Relaxed crystal structures

CaIr2As2 (I4/mmm), no spin, relaxed in r2SCAN:
{"group": "I4/mmm", "cell": {"a": 4.035, "c": 11.694}, "sites": [["Ca", "2a", 0, 0, 0], ["Ir", "4d", 0, 0.5, 0.25], ["As", "4e", 0, 0, 0.3699]]}

KCoNiAs2 (I-4m2), relaxed in r2SCAN:
{"group": "I-4m2", "cell": {"a": 3.89, "c": 13.075}, "sites": [["K", "2a", 0, 0, 0], ["Co", "2c", 0, 0.5, 0.25], ["Ni", "2d", 0, 0.5, 0.75], ["As", "4e", 0, 0, 0.3461]]}

KIrPtAs2 (I-4m2), no spin, relaxed in r2SCAN:
{"group": "I-4m2", "cell": {"a": 3.981, "c": 13.667}, "sites": [["K", "2a", 0, 0, 0], ["Ir", "2c", 0, 0.5, 0.25], ["Pt", "2d", 0, 0.5, 0.75], ["As", "4e", 0, 0, 0.359]]}

CaRh2As2 (I4/mmm), no spin, relaxed in r2SCAN:
{"group": "I4/mmm", "cell": {"a": 4.145, "c": 10.401}, "sites": [["Ca", "2a", 0, 0, 0], ["Rh", "4d", 0, 0.5, 0.25], ["As", "4e", 0, 0, 0.377]]}

NaCoNiAs2 (I-4m2), relaxed in r2SCAN:
{"group": "I-4m2", "cell": {"a": 3.949, "c": 10.378}, "sites": [["Na", "2a", 0, 0, 0], ["Co", "2c", 0, 0.5, 0.25], ["Ni", "2d", 0, 0.5, 0.75], ["As", "4e", 0, 0, 0.3688]]}

CaRhIrAs2 (I-4m2), relaxed in r2SCAN:
{"group": "I-4m2", "cell": {"a": 4.021, "c": 11.615}, "sites": [["Ca", "2a", 0, 0, 0], ["Rh", "2c", 0, 0.5, 0.25], ["Ir", "2d", 0, 0.5, 0.75], ["As", "4e", 0, 0, 0.3707]]}

NaNiRhAs2 (I-4m2), no spin, relaxed in r2SCAN:
{"group": "I-4m2", "cell": {"a": 4.035, "c": 10.516}, "sites": [["Na", "2a", 0, 0, 0], ["Rh", "2c", 0, 0.5, 0.25], ["Ni", "2d", 0, 0.5, 0.75], ["As", "4e", 0, 0, 0.3726]]}
